Relaxed structures: P6322 Ni3N(10-11) on Fm-3m PbS(110)

4 cells of Ni3N(10-11) on 4 of PbS(110), with [11-2-3] along [001]; the film is strained by −0.6% and −5.0% in the plane and +2.9% along its normal. The learned potential PET-MAD placed the film on the substrate, for up to three pairs of terminations. DFT then relaxed up to 6 Å on each side of the interface, with the rest of the substrate held and the rest of the film rigid, and the same atoms of each slab alone.

The interface (32 N, 96 Ni, 44 Pb and 44 S atoms), relaxed in r2SCAN+rVV10:
216
Lattice="0 5.9444 0 -16.8133 0 0 0 0 48" pbc="T T F"
Pb -12.608 0.223 7.302
Pb -8.405 0.223 7.302
Pb -4.202 0.223 7.302
Pb 0.002 0.223 7.302
S -12.613 2.885 7.377
S -8.409 2.885 7.377
S -4.206 2.885 7.377
S -0.003 2.885 7.377
S -14.711 0.034 9.152
S -10.508 0.034 9.152
S -6.305 0.034 9.152
S -2.101 0.034 9.152
Pb -14.714 3.016 9.22
Pb -10.51 3.016 9.22
Pb -6.307 3.016 9.22
Pb -2.104 3.016 9.22
Pb -12.612 0.081 11.522
Pb -8.408 0.081 11.522
Pb -4.205 0.081 11.522
Pb -0.002 0.081 11.522
S -16.811 2.871 11.55
S -12.608 2.871 11.55
S -8.404 2.871 11.55
S -4.201 2.871 11.55
S -14.712 0 13.545
S -10.508 0 13.545
S -6.305 0 13.545
S -2.102 0 13.545
Pb -14.712 2.972 13.545
Pb -10.508 2.972 13.545
Pb -6.305 2.972 13.545
Pb -2.102 2.972 13.545
Pb -12.61 0 15.647
Pb -8.407 0 15.647
Pb -4.203 0 15.647
Pb 0 0 15.647
S -12.61 2.972 15.647
S -8.407 2.972 15.647
S -4.203 2.972 15.647
S 0 2.972 15.647
S -14.712 0 17.749
S -10.508 0 17.749
S -6.305 0 17.749
S -2.102 0 17.749
Pb -14.712 2.972 17.749
Pb -10.508 2.972 17.749
Pb -6.305 2.972 17.749
Pb -2.102 2.972 17.749
Pb -12.61 0 19.85
Pb -8.407 0 19.85
Pb -4.203 0 19.85
Pb 0 0 19.85
S -12.61 2.972 19.85
S -8.407 2.972 19.85
S -4.203 2.972 19.85
S 0 2.972 19.85
S -14.712 0 21.952
S -10.508 0 21.952
S -6.305 0 21.952
S -2.102 0 21.952
Pb -14.712 2.972 21.952
Pb -10.508 2.972 21.952
Pb -6.305 2.972 21.952
Pb -2.102 2.972 21.952
Pb -16.811 -0.001 24.137
Pb -12.583 0.032 24.124
Pb -8.378 0.022 24.093
Pb -4.191 5.941 24.126
S -4.25 2.933 24.185
S -12.51 2.983 24.206
S -8.355 2.972 24.173
S -0.012 2.979 24.225
S -14.719 5.874 26.014
S -10.468 5.91 26.019
S -2.115 0.07 26.072
Pb -6.298 3.062 26.133
S -6.324 5.816 26.055
Pb -2.088 2.817 26.224
Pb -14.646 3.084 26.197
Pb -10.473 3.19 26.178
Pb -8.281 0.931 28.191
S -16.732 2.545 28.345
Pb -12.484 0.86 28.379
S -12.435 3.899 28.437
Pb -4.025 5.264 28.44
Pb -16.641 5.681 28.406
S -4.4 2.388 28.869
S -8.418 3.755 29.278
Ni -10.146 5.395 29.522
Ni -5.891 1.046 29.606
Ni -1.681 2.622 29.596
Ni -14.253 4.079 29.616
Ni -6.164 3.553 29.993
Ni -14.53 0.551 30.136
Ni -10.316 1.977 30.059
Ni -1.895 5.037 30.11
Ni -16.087 2.446 30.449
Ni -3.515 1.006 30.537
Ni -7.704 5.431 30.486
Ni -11.89 3.846 30.554
Ni -7.887 2.008 30.92
Ni -3.697 3.483 30.887
Ni -12.052 0.493 31.045
Ni -16.27 4.965 31.051
N -2.349 2.217 31.243
N -14.985 3.663 31.226
N -10.797 5.118 31.237
N -6.608 0.687 31.274
Ni -0.972 1.011 31.481
Ni -13.619 2.453 31.51
Ni -9.404 3.914 31.493
Ni -5.201 5.443 31.498
N -5.358 3.661 31.705
N -13.749 0.681 31.773
N -9.577 2.121 31.751
N -1.142 5.179 31.759
Ni -9.587 0.346 32.009
Ni -5.423 1.883 32.05
Ni -13.801 4.836 32.05
Ni -1.186 3.381 32.058
Ni -15.444 0.906 32.534
Ni -11.237 2.36 32.531
Ni -7.036 3.865 32.496
Ni -2.85 5.36 32.493
Ni -7.227 0.372 33.014
Ni -3.007 1.883 32.987
Ni -15.624 3.344 32.988
Ni -11.413 4.808 32.988
Ni -4.61 3.773 33.439
Ni -13.02 0.778 33.503
Ni -8.814 2.268 33.462
Ni -0.427 5.268 33.493
Ni -4.782 0.329 33.943
Ni -13.185 3.292 33.949
Ni -8.981 4.77 33.944
Ni -0.58 1.82 33.955
N -16.102 0.535 34.241
N -11.893 2.009 34.242
N -7.684 3.493 34.222
N -3.494 4.987 34.223
Ni -10.519 0.789 34.469
Ni -6.312 2.292 34.482
Ni -2.123 3.778 34.477
Ni -14.736 5.254 34.475
N -6.466 0.508 34.721
N -2.272 1.994 34.711
N -14.879 3.474 34.711
N -10.667 4.954 34.716
Ni -2.317 0.212 35.007
Ni -14.911 1.693 35.014
Ni -10.707 3.174 35.012
Ni -6.51 4.666 35.005
Ni -8.152 0.706 35.473
Ni -3.949 2.192 35.473
Ni -16.559 3.678 35.473
Ni -12.355 5.164 35.473
Ni -16.747 0.182 35.956
Ni -12.543 1.668 35.956
Ni -8.34 3.155 35.956
Ni -4.137 4.641 35.956
Ni -5.717 0.604 36.446
Ni -1.513 2.09 36.446
Ni -14.123 3.576 36.446
Ni -9.92 5.062 36.446
Ni -14.301 0.142 36.911
Ni -10.098 1.628 36.911
Ni -5.895 3.114 36.911
Ni -1.691 4.6 36.911
N -8.797 0.356 37.196
N -4.594 1.842 37.196
N -0.391 3.328 37.196
N -13.001 4.814 37.196
Ni -3.23 0.619 37.43
Ni -15.84 2.105 37.43
Ni -11.637 3.591 37.43
Ni -7.434 5.077 37.43
N -15.989 0.318 37.676
N -11.786 1.804 37.676
N -7.582 3.29 37.676
N -3.379 4.776 37.676
Ni -11.8 0.018 37.98
Ni -7.597 1.505 37.98
Ni -3.393 2.991 37.98
Ni -16.003 4.477 37.98
Ni -0.878 0.506 38.397
Ni -13.488 1.992 38.397
Ni -9.284 3.478 38.397
Ni -5.081 4.964 38.397
Ni -9.433 0.022 38.933
Ni -5.23 1.508 38.933
Ni -1.026 2.994 38.933
Ni -13.636 4.48 38.933
Ni -15.254 0.439 39.399
Ni -11.05 1.925 39.399
Ni -6.847 3.411 39.399
Ni -2.644 4.897 39.399
Ni -2.757 1.46 39.896
Ni -15.367 2.946 39.896
Ni -11.164 4.432 39.896
Ni -6.961 5.918 39.896
N -1.507 0.143 40.181
N -14.117 1.629 40.181
N -9.914 3.115 40.181
N -5.71 4.601 40.181
Ni -12.811 0.426 40.352
Ni -8.608 1.912 40.352
Ni -4.404 3.398 40.352
Ni -0.201 4.884 40.352
N -8.577 0.188 40.608
N -4.374 1.674 40.608
N -0.17 3.16 40.608
N -12.78 4.647 40.608
Ni -0.39 1.428 40.717
Ni -13 2.914 40.717
Ni -8.796 4.4 40.717
Ni -4.593 5.886 40.717

The strained slab of P6322 Ni3N(10-11) alone (32 N and 96 Ni atoms), relaxed in r2SCAN+rVV10:
128
Lattice="0 5.9444 0 -16.8133 0 0 0 0 24" pbc="T T F"
Ni -5.684 1.172 6.456
Ni -1.48 2.659 6.456
Ni -14.089 4.146 6.456
Ni -9.887 5.63 6.456
Ni -14.604 0.512 6.941
Ni -10.401 1.997 6.941
Ni -6.197 3.483 6.941
Ni -1.994 4.97 6.941
Ni -3.436 0.899 7.34
Ni -16.046 2.385 7.34
Ni -11.842 3.871 7.339
Ni -7.639 5.357 7.339
Ni -12.091 0.453 7.713
Ni -7.887 1.939 7.714
Ni -3.684 3.425 7.714
Ni -16.294 4.912 7.714
N -6.556 0.698 7.904
N -2.353 2.184 7.904
N -14.962 3.671 7.904
N -10.759 5.156 7.905
Ni -0.966 0.966 8.247
Ni -13.576 2.452 8.247
Ni -9.373 3.937 8.247
Ni -5.17 5.423 8.247
N -13.745 0.672 8.486
N -9.542 2.158 8.486
N -5.338 3.644 8.486
N -1.135 5.13 8.486
Ni -9.589 0.369 8.848
Ni -5.385 1.855 8.848
Ni -1.182 3.342 8.848
Ni -13.792 4.828 8.848
Ni -15.45 0.877 9.289
Ni -11.246 2.362 9.289
Ni -7.043 3.849 9.289
Ni -2.84 5.335 9.289
Ni -7.198 0.368 9.756
Ni -2.994 1.854 9.756
Ni -15.604 3.34 9.756
Ni -11.401 4.826 9.756
Ni -13.018 0.789 10.239
Ni -8.814 2.275 10.239
Ni -4.611 3.761 10.24
Ni -0.408 5.247 10.24
Ni -4.763 0.316 10.721
Ni -0.56 1.803 10.721
Ni -13.17 3.289 10.721
Ni -8.967 4.775 10.721
N -16.087 0.509 11.002
N -11.883 1.995 11.002
N -7.68 3.481 11.002
N -3.477 4.967 11.002
Ni -10.509 0.787 11.251
Ni -6.306 2.273 11.251
Ni -2.103 3.759 11.251
Ni -14.712 5.245 11.251
N -6.46 0.49 11.467
N -2.257 1.976 11.467
N -14.867 3.462 11.467
N -10.664 4.948 11.467
Ni -2.297 0.198 11.778
Ni -14.907 1.684 11.778
Ni -10.704 3.17 11.778
Ni -6.5 4.656 11.778
Ni -8.139 0.695 12.241
Ni -3.935 2.181 12.241
Ni -16.546 3.667 12.241
Ni -12.342 5.153 12.241
Ni -16.734 0.171 12.723
Ni -12.53 1.657 12.723
Ni -8.327 3.144 12.723
Ni -4.124 4.63 12.723
Ni -5.704 0.593 13.214
Ni -1.5 2.079 13.214
Ni -14.11 3.565 13.214
Ni -9.907 5.051 13.214
Ni -14.288 0.131 13.679
Ni -10.085 1.617 13.679
Ni -5.881 3.103 13.679
Ni -1.678 4.589 13.679
N -8.784 0.345 13.963
N -4.581 1.831 13.963
N -0.378 3.317 13.963
N -12.988 4.803 13.963
Ni -3.217 0.608 14.197
Ni -15.827 2.094 14.197
Ni -11.624 3.58 14.197
Ni -7.42 5.067 14.197
N -15.976 0.307 14.443
N -11.773 1.793 14.443
N -7.569 3.279 14.443
N -3.366 4.765 14.443
Ni -11.787 0.008 14.747
Ni -7.583 1.494 14.747
Ni -3.38 2.98 14.747
Ni -15.99 4.466 14.747
Ni -0.864 0.495 15.164
Ni -13.474 1.981 15.164
Ni -9.271 3.467 15.164
Ni -5.068 4.953 15.164
Ni -9.42 0.011 15.701
Ni -5.216 1.497 15.701
Ni -1.013 2.983 15.701
Ni -13.623 4.469 15.701
Ni -15.241 0.428 16.166
Ni -11.037 1.914 16.166
Ni -6.834 3.4 16.166
Ni -2.631 4.887 16.166
Ni -2.744 1.449 16.664
Ni -15.354 2.935 16.664
Ni -11.151 4.421 16.664
Ni -6.947 5.907 16.664
N -1.494 0.132 16.948
N -14.104 1.618 16.948
N -9.901 3.104 16.948
N -5.697 4.59 16.948
Ni -12.798 0.415 17.12
Ni -8.594 1.901 17.12
Ni -4.391 3.387 17.12
Ni -0.188 4.873 17.12
N -8.564 0.177 17.375
N -4.36 1.663 17.375
N -0.157 3.15 17.375
N -12.767 4.636 17.375
Ni -0.377 1.417 17.484
Ni -12.986 2.903 17.484
Ni -8.783 4.389 17.484
Ni -4.58 5.875 17.484

The interface (32 N, 96 Ni, 44 Pb and 44 S atoms), relaxed in r2SCAN+rVV10:
216
Lattice="0 5.9444 0 -16.8133 0 0 0 0 48" pbc="T T F"
Pb -12.608 0.223 7.301
Pb -8.405 0.223 7.301
Pb -4.202 0.223 7.301
Pb 0.002 0.223 7.301
S -12.613 2.885 7.376
S -8.409 2.885 7.376
S -4.206 2.885 7.376
S -0.003 2.885 7.376
S -14.711 0.034 9.15
S -10.508 0.034 9.15
S -6.305 0.034 9.15
S -2.101 0.034 9.15
Pb -14.714 3.016 9.219
Pb -10.51 3.016 9.219
Pb -6.307 3.016 9.219
Pb -2.104 3.016 9.219
Pb -12.612 0.081 11.521
Pb -8.408 0.081 11.521
Pb -4.205 0.081 11.521
Pb -0.002 0.081 11.521
S -16.811 2.871 11.549
S -12.608 2.871 11.549
S -8.404 2.871 11.549
S -4.201 2.871 11.549
S -14.712 0 13.544
S -10.508 0 13.544
S -6.305 0 13.544
S -2.102 0 13.544
Pb -14.712 2.972 13.544
Pb -10.508 2.972 13.544
Pb -6.305 2.972 13.544
Pb -2.102 2.972 13.544
Pb -12.61 0 15.646
Pb -8.407 0 15.646
Pb -4.203 0 15.646
Pb 0 0 15.646
S -12.61 2.972 15.646
S -8.407 2.972 15.646
S -4.203 2.972 15.646
S 0 2.972 15.646
S -14.712 0 17.747
S -10.508 0 17.747
S -6.305 0 17.747
S -2.102 0 17.747
Pb -14.712 2.972 17.747
Pb -10.508 2.972 17.747
Pb -6.305 2.972 17.747
Pb -2.102 2.972 17.747
Pb -12.61 0 19.849
Pb -8.407 0 19.849
Pb -4.203 0 19.849
Pb 0 0 19.849
S -12.61 2.972 19.849
S -8.407 2.972 19.849
S -4.203 2.972 19.849
S 0 2.972 19.849
S -14.712 0 21.95
S -10.508 0 21.95
S -6.305 0 21.95
S -2.102 0 21.95
Pb -14.712 2.972 21.95
Pb -10.508 2.972 21.95
Pb -6.305 2.972 21.95
Pb -2.102 2.972 21.95
Pb -8.35 0.009 24.134
S -8.374 2.973 24.133
Pb -12.572 5.932 24.107
Pb -4.2 5.914 24.074
Pb -0.006 5.911 24.051
S -16.765 2.912 24.176
S -12.548 2.998 24.228
S -4.13 2.955 24.158
S -2.083 5.865 25.913
S -6.263 0.053 25.983
Pb -14.738 2.877 26.124
S -14.847 5.814 26.15
S -10.62 0.164 26.192
Pb -10.385 2.957 26.19
Pb -2.171 3.026 26.174
Pb -6.253 2.803 26.304
Pb -12.727 0.178 28.175
Pb -0.147 5.023 28.205
Pb -3.869 0.442 28.306
Pb -8.08 5.141 28.305
S -4.205 3.354 28.454
S -8.092 2.082 28.643
S -15.892 2.134 28.923
S -11.841 3.342 28.935
Ni -13.86 2.086 29.685
Ni -9.752 3.22 29.693
Ni -5.473 4.73 29.698
Ni -1.56 0.557 29.818
Ni -3.006 2.486 30.141
Ni -7.065 0.795 30.216
Ni -15.497 3.854 30.207
Ni -11.253 5.113 30.21
Ni -15.714 0.433 30.434
Ni -11.523 1.722 30.549
Ni -7.293 3.246 30.553
Ni -3.079 4.861 30.744
N -10.238 0.469 30.918
N -1.815 3.567 30.933
N -14.459 5.076 30.934
N -5.999 2.029 31.002
Ni -4.618 0.868 31.113
Ni -0.427 2.404 31.056
Ni -8.837 5.254 31.107
Ni -13.079 3.889 31.245
N -0.601 0.617 31.374
N -13.161 2.085 31.433
N -8.966 3.459 31.38
N -4.798 5.025 31.403
Ni -13.276 0.298 31.614
Ni -0.624 4.77 31.573
Ni -9.063 1.667 31.655
Ni -4.856 3.228 31.71
Ni -6.495 5.19 32.109
Ni -2.278 0.83 32.181
Ni -14.869 2.271 32.157
Ni -10.647 3.68 32.164
Ni -10.881 0.215 32.638
Ni -2.433 3.246 32.64
Ni -15.083 4.739 32.644
Ni -6.652 1.694 32.675
Ni -16.663 0.687 33.078
Ni -12.436 2.131 33.136
Ni -8.232 3.594 33.099
Ni -4.069 5.135 33.14
Ni -8.427 0.165 33.58
Ni -4.213 1.694 33.612
Ni -0.008 3.184 33.567
Ni -12.612 4.653 33.599
N -2.923 0.41 33.883
N -15.537 1.893 33.867
N -11.318 3.362 33.884
N -7.13 4.841 33.864
Ni -14.167 0.68 34.119
Ni -9.948 2.143 34.125
Ni -5.761 3.641 34.131
Ni -1.539 5.15 34.102
N -10.102 0.363 34.357
N -5.895 1.857 34.383
N -1.68 3.368 34.365
N -14.3 4.844 34.362
Ni -5.958 0.068 34.655
Ni -1.739 1.581 34.655
Ni -14.361 3.06 34.656
Ni -10.14 4.527 34.661
Ni -11.777 0.574 35.118
Ni -7.581 2.054 35.12
Ni -3.364 3.559 35.121
Ni -15.983 5.043 35.115
Ni -3.57 0.054 35.607
Ni -16.18 1.54 35.607
Ni -11.976 3.026 35.607
Ni -7.773 4.512 35.607
Ni -9.355 0.481 36.086
Ni -5.152 1.968 36.086
Ni -0.949 3.454 36.086
Ni -13.559 4.94 36.086
Ni -1.126 0.011 36.557
Ni -13.736 1.497 36.557
Ni -9.533 2.983 36.557
Ni -5.329 4.47 36.557
N -12.425 0.23 36.847
N -8.222 1.716 36.847
N -4.019 3.202 36.847
N -16.629 4.688 36.847
Ni -6.859 0.497 37.097
Ni -2.655 1.983 37.097
Ni -15.265 3.47 37.097
Ni -11.062 4.955 37.097
N -2.825 0.189 37.305
N -15.435 1.675 37.305
N -11.232 3.161 37.305
N -7.029 4.647 37.305
Ni -11.229 1.377 37.648
Ni -7.025 2.863 37.648
Ni -2.822 4.349 37.648
Ni -15.432 5.835 37.648
Ni -4.521 0.385 38.053
Ni -0.318 1.871 38.053
Ni -12.928 3.357 38.053
Ni -8.725 4.843 38.053
Ni -8.865 1.364 38.543
Ni -4.662 2.85 38.543
Ni -0.458 4.336 38.543
Ni -13.068 5.822 38.543
Ni -2.098 0.362 39.026
Ni -14.708 1.848 39.026
Ni -10.505 3.334 39.026
Ni -6.301 4.82 39.026
Ni -6.442 1.309 39.663
Ni -2.239 2.795 39.663
Ni -14.849 4.281 39.663
Ni -10.645 5.767 39.663
N -5.128 0.02 39.808
N -0.924 1.506 39.808
N -13.534 2.992 39.808
N -9.331 4.478 39.808
Ni -16.388 0.309 40.045
Ni -12.184 1.795 40.045
Ni -7.981 3.281 40.045
Ni -3.778 4.767 40.045
N -12.315 0.047 40.406
Ni -3.999 1.243 40.437
N -8.111 1.533 40.406
Ni -16.61 2.729 40.437
N -3.908 3.019 40.406
Ni -12.406 4.215 40.437
N -16.518 4.505 40.406
Ni -8.203 5.701 40.437
Ni -14.041 0.333 40.718
Ni -9.838 1.819 40.718
Ni -5.634 3.305 40.718
Ni -1.431 4.791 40.718

The strained slab of P6322 Ni3N(10-11) alone (32 N and 96 Ni atoms), relaxed in r2SCAN+rVV10:
128
Lattice="0 5.9444 0 -16.8133 0 0 0 0 24" pbc="T T F"
Ni -1.506 0.395 6.55
Ni -14.116 1.881 6.55
Ni -9.913 3.367 6.55
Ni -5.71 4.853 6.55
Ni -7.067 0.768 7.046
Ni -2.863 2.254 7.046
Ni -15.473 3.74 7.046
Ni -11.27 5.226 7.046
Ni -15.68 0.334 7.392
Ni -11.477 1.82 7.392
Ni -7.274 3.306 7.392
Ni -3.07 4.792 7.392
N -10.21 0.557 7.583
N -6.007 2.043 7.583
N -1.804 3.529 7.583
N -14.414 5.015 7.583
Ni -4.623 0.86 7.793
Ni -0.42 2.346 7.793
Ni -13.03 3.833 7.793
Ni -8.827 5.319 7.793
N -0.561 0.557 8.025
N -13.171 2.043 8.025
N -8.968 3.529 8.025
N -4.765 5.015 8.025
Ni -13.225 0.238 8.311
Ni -9.022 1.724 8.311
Ni -4.819 3.21 8.311
Ni -0.616 4.697 8.311
Ni -2.262 0.751 8.899
Ni -14.872 2.238 8.899
Ni -10.669 3.724 8.899
Ni -6.466 5.21 8.899
Ni -10.844 0.256 9.352
Ni -6.641 1.742 9.352
Ni -2.438 3.228 9.352
Ni -15.048 4.715 9.352
Ni -16.671 0.655 9.823
Ni -12.468 2.141 9.823
Ni -8.264 3.627 9.823
Ni -4.061 5.113 9.823
Ni -8.414 0.194 10.284
Ni -4.21 1.68 10.284
Ni -0.007 3.166 10.284
Ni -12.617 4.652 10.284
N -2.93 0.38 10.587
N -15.54 1.866 10.587
N -11.337 3.352 10.587
N -7.134 4.838 10.587
Ni -14.148 0.668 10.822
Ni -9.945 2.155 10.822
Ni -5.741 3.641 10.822
Ni -1.538 5.127 10.822
N -10.094 0.373 11.062
N -5.89 1.859 11.062
N -1.687 3.345 11.062
N -14.297 4.831 11.062
Ni -5.954 0.076 11.366
Ni -1.751 1.562 11.366
Ni -14.361 3.048 11.366
Ni -10.157 4.534 11.366
Ni -11.775 0.571 11.826
Ni -7.572 2.057 11.826
Ni -3.369 3.543 11.826
Ni -15.979 5.029 11.826
Ni -3.569 0.049 12.313
Ni -16.179 1.535 12.313
Ni -11.976 3.021 12.313
Ni -7.772 4.507 12.313
Ni -9.355 0.476 12.792
Ni -5.152 1.962 12.792
Ni -0.948 3.449 12.792
Ni -13.558 4.935 12.792
Ni -1.126 0.006 13.263
Ni -13.736 1.492 13.263
Ni -9.532 2.978 13.263
Ni -5.329 4.465 13.263
N -12.425 0.225 13.553
N -8.222 1.711 13.553
N -4.018 3.197 13.553
N -16.628 4.683 13.553
Ni -6.858 0.492 13.803
Ni -2.655 1.978 13.803
Ni -15.265 3.465 13.803
Ni -11.062 4.95 13.803
N -2.825 0.184 14.011
N -15.435 1.67 14.011
N -11.232 3.156 14.011
N -7.028 4.642 14.011
Ni -11.228 1.372 14.355
Ni -7.025 2.858 14.355
Ni -2.822 4.344 14.355
Ni -15.432 5.83 14.355
Ni -4.521 0.38 14.759
Ni -0.317 1.866 14.759
Ni -12.928 3.352 14.759
Ni -8.724 4.838 14.759
Ni -8.865 1.359 15.25
Ni -4.661 2.845 15.25
Ni -0.458 4.331 15.25
Ni -13.068 5.817 15.25
Ni -2.098 0.357 15.732
Ni -14.707 1.843 15.732
Ni -10.504 3.329 15.732
Ni -6.301 4.815 15.732
Ni -6.442 1.304 16.369
Ni -2.238 2.79 16.369
Ni -14.848 4.276 16.369
Ni -10.645 5.762 16.369
N -5.127 0.015 16.514
N -0.924 1.501 16.514
N -13.534 2.987 16.514
N -9.331 4.473 16.514
Ni -16.387 0.304 16.751
Ni -12.184 1.79 16.751
Ni -7.981 3.276 16.751
Ni -3.777 4.762 16.751
N -12.314 0.042 17.112
Ni -3.999 1.238 17.143
N -8.111 1.528 17.112
Ni -16.609 2.724 17.143
N -3.907 3.014 17.112
Ni -12.406 4.21 17.143
N -16.517 4.5 17.112
Ni -8.202 5.696 17.143
Ni -14.041 0.328 17.424
Ni -9.837 1.814 17.424
Ni -5.634 3.3 17.424
Ni -1.431 4.786 17.424

The interface (32 N, 96 Ni, 44 Pb and 44 S atoms), relaxed in r2SCAN+rVV10:
216
Lattice="0 5.9444 0 -16.8133 0 0 0 0 48" pbc="T T F"
Pb -12.608 0.223 7.106
Pb -8.405 0.223 7.106
Pb -4.202 0.223 7.106
Pb 0.002 0.223 7.106
S -12.613 2.885 7.181
S -8.409 2.885 7.181
S -4.206 2.885 7.181
S -0.003 2.885 7.181
S -14.711 0.034 8.955
S -10.508 0.034 8.955
S -6.305 0.034 8.955
S -2.101 0.034 8.955
Pb -14.714 3.016 9.023
Pb -10.51 3.016 9.023
Pb -6.307 3.016 9.023
Pb -2.104 3.016 9.023
Pb -12.612 0.081 11.326
Pb -8.408 0.081 11.326
Pb -4.205 0.081 11.326
Pb -0.002 0.081 11.326
S -16.811 2.871 11.354
S -12.608 2.871 11.354
S -8.404 2.871 11.354
S -4.201 2.871 11.354
S -14.712 0 13.349
S -10.508 0 13.349
S -6.305 0 13.349
S -2.102 0 13.349
Pb -14.712 2.972 13.349
Pb -10.508 2.972 13.349
Pb -6.305 2.972 13.349
Pb -2.102 2.972 13.349
Pb -12.61 0 15.45
Pb -8.407 0 15.45
Pb -4.203 0 15.45
Pb 0 0 15.45
S -12.61 2.972 15.45
S -8.407 2.972 15.45
S -4.203 2.972 15.45
S 0 2.972 15.45
S -14.712 0 17.552
S -10.508 0 17.552
S -6.305 0 17.552
S -2.102 0 17.552
Pb -14.712 2.972 17.552
Pb -10.508 2.972 17.552
Pb -6.305 2.972 17.552
Pb -2.102 2.972 17.552
Pb -12.61 0 19.654
Pb -8.407 0 19.654
Pb -4.203 0 19.654
Pb 0 0 19.654
S -12.61 2.972 19.654
S -8.407 2.972 19.654
S -4.203 2.972 19.654
S 0 2.972 19.654
S -14.712 0 21.755
S -10.508 0 21.755
S -6.305 0 21.755
S -2.102 0 21.755
Pb -14.712 2.972 21.755
Pb -10.508 2.972 21.755
Pb -6.305 2.972 21.755
Pb -2.102 2.972 21.755
Pb -12.559 0.034 23.88
Pb -16.781 0.058 23.857
S -4.018 2.837 23.882
S -12.587 2.967 23.862
S -8.206 2.978 23.904
Pb -8.389 5.898 23.902
Pb -4.229 5.908 23.878
S -16.7 3.158 23.994
S -6.42 0.062 25.899
Pb -2.046 2.961 25.893
S -10.551 5.849 25.862
S -14.919 0.393 25.974
Pb -6.274 2.879 26.012
Pb -14.54 3.121 25.988
Pb -10.44 2.845 26.054
S -2.296 5.684 26.056
S -8.231 2.829 27.891
Pb -0.125 0.818 28.001
Pb -4.326 5.455 28.024
Pb -8.55 0.088 28.072
Pb -12.697 5.472 28.054
S -12.163 2.556 28.218
S -3.439 2.403 28.61
S -15.984 3.832 28.621
Ni -11.31 1.184 29.822
Ni -7.216 2.755 29.827
Ni -15.389 5.586 29.812
Ni -2.862 4.094 29.881
Ni -3.074 0.748 30.184
Ni -15.691 2.216 30.183
Ni -11.53 3.678 30.167
N -6.022 3.909 30.447
Ni -7.265 5.227 30.373
N -1.787 5.384 30.443
N -14.389 0.959 30.489
N -10.219 2.425 30.532
Ni -4.707 2.629 30.547
Ni -0.434 4.117 30.556
Ni -8.871 1.214 30.714
Ni -13.04 5.675 30.733
N -13.135 3.909 31.043
Ni -0.598 0.613 31.145
N -4.738 0.896 31.056
N -0.527 2.386 31.065
N -8.938 5.4 31.056
Ni -9.083 3.632 31.227
Ni -4.81 5.069 31.155
Ni -13.248 2.135 31.252
Ni -6.407 1.151 31.724
Ni -14.813 4.099 31.749
Ni -10.647 5.584 31.684
Ni -2.189 2.604 31.753
Ni -15.032 0.619 32.214
Ni -10.822 2.09 32.242
Ni -6.586 3.571 32.202
Ni -2.383 5.08 32.191
Ni -4 1.009 32.713
Ni -16.603 2.494 32.722
Ni -12.388 3.999 32.709
Ni -8.209 5.487 32.74
Ni -4.159 3.542 33.134
Ni -16.783 5.012 33.136
Ni -12.582 0.565 33.179
Ni -8.367 2.069 33.171
N -7.078 0.786 33.459
N -2.879 2.255 33.458
N -15.487 3.745 33.461
N -11.281 5.243 33.456
Ni -1.513 1.03 33.696
Ni -14.114 2.529 33.711
Ni -9.919 4.017 33.702
Ni -5.72 5.495 33.682
N -14.265 0.749 33.936
N -5.833 3.718 33.931
N -1.642 5.197 33.927
N -10.047 2.236 33.951
Ni -10.101 0.449 34.238
Ni -5.889 1.937 34.23
Ni -1.697 3.418 34.233
Ni -14.311 4.91 34.236
Ni -15.947 0.935 34.691
Ni -11.735 2.429 34.699
Ni -7.52 3.913 34.697
Ni -3.328 5.391 34.689
Ni -7.721 0.427 35.184
Ni -3.518 1.914 35.184
Ni -16.128 3.4 35.184
Ni -11.924 4.886 35.184
Ni -13.522 0.837 35.677
Ni -9.318 2.323 35.677
Ni -5.115 3.809 35.677
Ni -0.912 5.295 35.677
Ni -5.282 0.381 36.13
Ni -1.078 1.867 36.13
Ni -13.688 3.353 36.13
Ni -9.485 4.839 36.13
N -16.591 0.594 36.416
N -12.387 2.08 36.416
N -8.184 3.566 36.416
N -3.981 5.052 36.416
Ni -11.023 0.863 36.671
Ni -6.819 2.349 36.671
Ni -2.616 3.835 36.671
Ni -15.226 5.321 36.671
N -6.981 0.558 36.888
N -2.778 2.044 36.888
N -15.388 3.53 36.888
N -11.185 5.016 36.888
Ni -2.789 0.258 37.213
Ni -15.399 1.744 37.213
Ni -11.195 3.23 37.213
Ni -6.992 4.716 37.213
Ni -8.665 0.755 37.652
Ni -4.462 2.241 37.652
Ni -0.259 3.728 37.652
Ni -12.868 5.214 37.652
Ni -0.401 0.253 38.141
Ni -13.01 1.739 38.141
Ni -8.807 3.225 38.141
Ni -4.604 4.711 38.141
Ni -6.244 0.687 38.581
Ni -2.041 2.173 38.581
Ni -14.65 3.659 38.581
Ni -10.447 5.145 38.581
Ni -14.803 0.235 39.169
Ni -10.6 1.721 39.169
Ni -6.396 3.207 39.169
Ni -2.193 4.693 39.169
N -9.291 0.411 39.422
N -5.087 1.898 39.422
N -0.884 3.384 39.422
N -13.494 4.87 39.422
Ni -3.686 0.71 39.709
Ni -16.296 2.196 39.709
Ni -12.093 3.683 39.709
Ni -7.89 5.169 39.709
N -16.478 0.421 39.915
N -12.274 1.907 39.915
N -8.071 3.393 39.915
N -3.868 4.879 39.915
Ni -12.368 0.141 40.139
Ni -8.165 1.627 40.139
Ni -3.962 3.113 40.139
Ni -16.572 4.599 40.139
Ni -1.349 0.645 40.413
Ni -13.959 2.131 40.413
Ni -9.756 3.617 40.413
Ni -5.552 5.103 40.413
Ni -5.922 1.404 40.903
Ni -1.719 2.89 40.903
Ni -14.329 4.377 40.903
Ni -10.126 5.863 40.903
